Relaxed point defects in Au3In2 (P-3m1)

Each is one defect in a periodic cell, named by the atoms that it adds and removes. Nearby atoms may have rearranged, and its site needn't be the most stable one. Unless it was free, the lattice is the bulk crystal's, which may come from another functional.

One Au vacancy (Au29In20), relaxed in r2SCAN:
49
Lattice="6.9327 -4.0026 -5.7257 4.6218 8.0051 -5.7257 9.2435 0 5.7257" pbc="T T T"
In 11.633 1.359 -7.524
In 9.767 5.496 -7.54
Au 14.009 2.774 -6.887
Au 7.249 6.585 -6.911
Au 9.316 2.762 -6.835
Au 11.683 4.128 -5.861
Au 9.268 -0.031 -5.813
Au 16.4 4.016 -5.772
Au 6.937 3.987 -5.661
Au 13.721 0.138 -5.65
Au 9.35 5.379 -4.666
Au 14.063 5.36 -4.673
Au 9.44 -2.737 -4.617
Au 6.928 1.258 -4.617
Au 16.107 1.384 -4.61
Au 11.369 1.456 -4.565
Au 4.554 5.367 -4.61
In 11.713 6.679 -4.073
In 11.656 -1.258 -3.939
In 4.659 2.686 -3.922
In 13.764 2.7 -3.917
In 18.439 2.703 -3.886
In 6.964 6.6 -3.928
In 7.17 -1.354 -3.826
In 9.075 2.775 -3.826
In 13.852 -2.684 -1.875
In 9.377 5.408 -1.862
In 14.119 5.363 -1.884
In 9.048 -2.513 -1.804
In 6.936 0.995 -1.806
In 2.269 1.327 -1.799
In 11.406 1.413 -1.781
In 16.198 1.431 -1.811
Au 11.522 -1.333 -1.187
Au 4.678 2.623 -1.18
Au 11.768 6.631 -1.223
Au 13.811 2.713 -1.141
Au 9.026 2.753 -1.055
Au 16.098 -1.27 -1.041
Au 9.191 -0.031 -0.192
Au 0.229 -0.044 -0.146
Au 4.865 -0.044 -0.146
Au 13.786 0.053 -0.005
Au 11.483 4.004 0.001
Au 14.155 -2.677 1.073
Au 7.048 1.386 1.071
Au 11.529 1.334 1.158
In 11.808 -1.381 1.78
In 9.293 2.747 1.909

One In vacancy (Au30In19), relaxed in r2SCAN:
49
Lattice="6.9327 -4.0026 -5.7257 4.6218 8.0051 -5.7257 9.2435 0 5.7257" pbc="T T T"
In 11.651 1.324 -7.469
In 9.7 5.448 -7.493
Au 7.189 6.516 -6.856
Au 9.312 2.728 -6.848
Au 13.924 2.888 -6.847
Au 9.327 -0.004 -5.829
Au 13.773 0.149 -5.663
Au 6.932 3.895 -5.674
Au 16.366 3.921 -5.689
Au 11.587 4.095 -5.702
Au 9.101 -2.551 -4.571
Au 7.006 1.182 -4.596
Au 14.036 5.313 -4.643
Au 9.231 5.371 -4.6
Au 16.197 1.256 -4.544
Au 11.446 1.366 -4.478
Au 4.653 5.294 -4.544
In 11.652 6.651 -4.07
In 11.502 -1.374 -3.89
In 4.741 2.607 -3.884
In 13.855 2.63 -3.891
In 18.514 2.665 -3.901
In 6.94 6.787 -3.887
In 9.136 2.729 -3.8
Au 6.881 -1.291 -3.37
In 13.822 -2.672 -1.82
In 8.803 -2.402 -1.762
In 16.215 1.322 -1.759
In 14.036 5.303 -1.849
In 9.234 5.382 -1.801
In 6.959 0.909 -1.744
In 2.321 1.274 -1.714
In 11.416 1.308 -1.703
Au 11.67 6.597 -1.257
Au 11.422 -1.453 -1.129
Au 4.752 2.583 -1.141
Au 13.818 2.628 -1.124
Au 9.064 2.706 -1.013
Au 16.134 -1.353 -0.868
Au 14.005 7.866 -0.115
Au 4.736 -0.021 0.007
Au 9.185 -0.028 -0.048
Au 11.556 3.982 0.007
Au 13.78 0.003 0.065
Au 14.109 -2.699 1.074
Au 6.972 1.4 1.121
Au 11.544 1.344 1.241
In 11.778 -1.402 1.828
In 9.263 2.637 2.038
